Relaxed surfaces of RbAu (Cmcm)

Miller indices refer to the conventional cell with roughly a = 4.8 Å, b = 12.3 Å, c = 4.9 Å. A slab's termination, or an adsorbate's site, needn't be the most stable one. Unless it was free, the lattice is the bulk crystal's, which may come from another functional.

A (010) slab (6 Au and 6 Rb atoms), relaxed in r2SCAN:
12
Lattice="4.8167 0 0 0 4.863 0 0 0 31.6659" pbc="T T F"
Rb 0 1.216 7.956
Au 2.408 3.647 8.899
Au 2.408 1.216 10.474
Rb 0 3.647 11.424
Rb 2.408 1.216 14.097
Au 0 3.647 15.046
Au 0 1.216 16.62
Rb 2.408 3.647 17.569
Rb 0 1.216 20.242
Au 2.408 3.647 21.192
Au 2.408 1.216 22.767
Rb 0 3.647 23.71

A (010) slab (6 Au and 6 Rb atoms), relaxed in r2SCAN:
12
Lattice="4.8167 0 0 0 4.863 0 0 0 32.7548" pbc="T T F"
Au 0 1.216 8.252
Rb 2.408 3.647 8.592
Rb 0 1.216 11.623
Au 2.408 3.647 12.458
Au 2.408 1.216 14.114
Rb 0 3.647 15.027
Rb 2.408 1.216 17.728
Au 0 3.647 18.641
Au 0 1.216 20.297
Rb 2.408 3.647 21.132
Rb 0 1.216 24.163
Au 2.408 3.647 24.502

A (111) slab (10 Au and 10 Rb atoms), relaxed in r2SCAN:
20
Lattice="6.604 0 0 -1.7566 6.6154 0 0 0 30.3092" pbc="T T F"
Rb 1.595 3.146 8.125
Au -0.075 6.2 8.184
Rb 4.998 0.469 8.905
Au 4.938 3.987 9.167
Au -0.112 2.611 11.207
Rb -0.138 6.138 11.558
Rb 3.246 3.5 12.201
Au 4.999 0.435 12.463
Au 4.711 5.655 14.559
Rb -0.145 2.576 14.78
Rb 1.479 6.546 15.529
Au 3.227 3.467 15.75
Au 4.695 2.071 17.846
Rb 4.692 5.622 18.108
Rb 1.472 2.984 18.751
Au 1.447 6.511 19.102
Au 3 5.135 21.142
Rb 4.696 2.037 21.404
Au 1.409 2.922 22.125
Rb -0.261 5.976 22.184

A (001) slab (6 Au and 6 Rb atoms), relaxed in r2SCAN:
12
Lattice="4.8167 0 0 -2.4084 6.1492 0 0 0 28.0575" pbc="T T F"
Rb 0 1.485 7.843
Au 0 5.086 8.143
Au 2.408 0.796 10.371
Rb 2.408 4.351 10.429
Rb 0 1.726 12.803
Au 0 5.353 12.808
Au 2.408 0.796 15.249
Rb 2.408 4.423 15.254
Rb 0 1.798 17.629
Au 0 5.353 17.686
Au 2.408 1.063 19.915
Rb 2.408 4.664 20.214

A (131) slab (12 Au and 12 Rb atoms), relaxed in r2SCAN:
24
Lattice="6.8447 0 0 -1.7602 8.0102 0 0 0 29.9442" pbc="T T F"
Rb 4.245 7.298 7.984
Au 0.753 2.231 8.481
Au 0.812 7.995 8.626
Rb 4.173 2.928 8.897
Rb 0.801 5.077 10.512
Au 4.32 0.089 10.928
Au 4.242 5.745 11.121
Rb 0.879 0.782 11.561
Rb 4.297 2.849 13.218
Au -0.877 5.87 13.488
Au 0.872 3.575 13.8
Rb 2.559 6.595 14.105
Rb 0.896 0.653 15.839
Au 2.583 3.673 16.144
Au 4.332 1.378 16.457
Rb -0.842 4.399 16.726
Rb 2.576 6.466 18.383
Au 6.058 1.503 18.823
Au -0.865 7.159 19.016
Rb 2.654 2.171 19.432
Rb -0.718 4.32 21.047
Au 0.883 7.264 21.318
Au 2.703 5.017 21.463
Rb 4.295 7.96 21.96
